Relaxed structures: Si0.09375Ge0.90625/Hg0.3125Zn0.6875S on GaAs(110)

Each layer is strained to the substrate's lattice, and an alloy is one quasirandom cell.

A superlattice of the two layers (Ge58Hg10S32Si6Zn22), relaxed in r2SCAN:
128
Lattice="7.9917 0 0 0 11.302 0 0 0 31.2503" pbc="T T T"
Ge 5.979 4.301 0.897
Ge 1.93 10.01 0.901
Ge 6.05 9.958 0.92
Ge 4.014 0.027 1.008
Si 7.962 0.116 1.044
Ge 7.921 5.798 1.012
Ge 1.985 4.497 1.139
Ge 4.044 5.793 1.068
Ge 4.004 1.619 2.898
Si 7.979 1.587 2.919
Ge 1.959 2.984 3.041
Ge 6.029 3.015 2.972
Ge 4 7.326 2.973
Ge 7.98 7.3 2.959
Ge 1.985 8.719 2.968
Ge 6 8.724 3.015
Ge 0.007 0.24 4.921
Ge 3.984 0.221 4.92
Ge 0.006 5.833 4.93
Ge 3.984 5.834 4.932
Ge 1.989 4.395 5.036
Ge 5.997 4.429 4.964
Ge 1.989 10.104 4.969
Ge 5.998 10.132 4.997
Ge 0.029 1.632 6.947
Ge 3.965 1.652 6.911
Ge 0 7.264 6.916
Ge 3.996 7.272 6.927
Si 1.993 3.029 6.997
Ge 5.997 3.027 6.959
Ge 1.989 8.688 6.959
Ge 6.002 8.689 6.97
Si 0.004 0.232 8.904
Ge 3.995 0.204 8.878
Ge 1.996 4.421 8.95
Ge 3.994 5.847 8.917
Ge 0.004 5.851 8.912
Ge 1.965 10.132 8.938
Ge 5.998 4.439 8.952
Ge 6.029 10.132 8.952
Si 0.002 1.585 10.829
Ge 3.997 1.601 10.868
Ge 1.968 2.982 10.942
Ge 6.027 2.983 10.927
Ge 0.008 7.287 10.889
Ge 3.994 7.299 10.879
Ge 1.996 8.707 10.928
Ge 6.002 8.707 10.958
Ge 0.009 0.225 12.799
Ge 3.991 0.199 12.857
Ge 1.994 4.448 12.924
Ge 6.002 4.499 12.869
Ge 0.015 5.884 12.874
Ge 3.986 5.877 12.852
Ge 1.993 10.086 12.956
Ge 6.004 10.102 12.998
Ge 0.04 1.681 14.747
Ge 3.961 1.674 14.787
Ge 5.994 3.014 14.81
Si 2.002 3.041 14.878
Ge 1.996 8.506 14.863
Ge 5.998 8.498 14.899
Ge 0.005 7.088 14.982
Ge 3.994 7.089 14.959
Hg 7.931 0.035 16.598
Hg 4.046 0.071 16.679
S 2.005 4.109 16.828
Zn 4.037 5.525 16.795
Zn 7.948 5.532 16.826
S 1.999 9.693 16.828
S 5.987 4.096 16.887
S 5.988 9.583 16.959
S 0.001 1.469 18.827
Zn 2.02 2.65 18.822
S 4.135 6.686 18.813
S 7.847 6.73 18.837
Hg 2.011 8.071 18.784
Zn 5.965 8.129 18.79
Zn 5.973 2.657 18.865
S 3.998 1.359 18.978
S 2.001 4.234 20.545
S 5.989 4.095 20.736
S 5.854 9.527 20.678
Hg 7.952 10.983 20.652
Zn 4.036 11.071 20.71
Zn 4.03 5.411 20.752
Zn 7.955 5.413 20.753
S 2.139 9.669 20.801
S 4.154 1.232 22.539
S 7.854 1.347 22.621
Hg 2.037 2.632 22.556
Zn 5.976 2.695 22.606
S 0.004 6.84 22.62
S 3.992 6.806 22.637
Zn 5.973 8.132 22.586
Zn 2.022 8.153 22.593
S 1.98 9.572 24.431
S 5.98 4.062 24.516
Zn 4.023 5.401 24.529
Zn 7.957 5.417 24.518
S 5.988 9.433 24.526
S 2.001 4.186 24.611
Hg 4.021 11.082 24.634
Hg 7.931 11.093 24.625
Zn 5.968 8.132 26.433
S 0.003 1.5 26.532
Zn 5.976 2.74 26.47
Zn 2.016 2.757 26.472
S 4.147 6.692 26.48
S 7.833 6.725 26.474
Hg 2.004 8.036 26.453
S 3.995 1.399 26.606
S 2.002 4.222 28.271
S 5.855 9.585 28.263
Zn 4.033 11.091 28.338
S 5.992 4.07 28.405
Zn 4.025 5.408 28.427
Zn 7.963 5.401 28.396
S 2.148 9.705 28.402
Hg 7.967 11.002 28.378
S 4.126 1.199 30.23
S 7.991 6.979 30.219
Zn 5.964 2.715 30.335
S 3.995 6.961 30.277
Zn 5.983 8.405 30.305
S 7.897 1.304 30.443
Zn 2.011 8.4 30.35
Hg 2.111 2.878 30.522
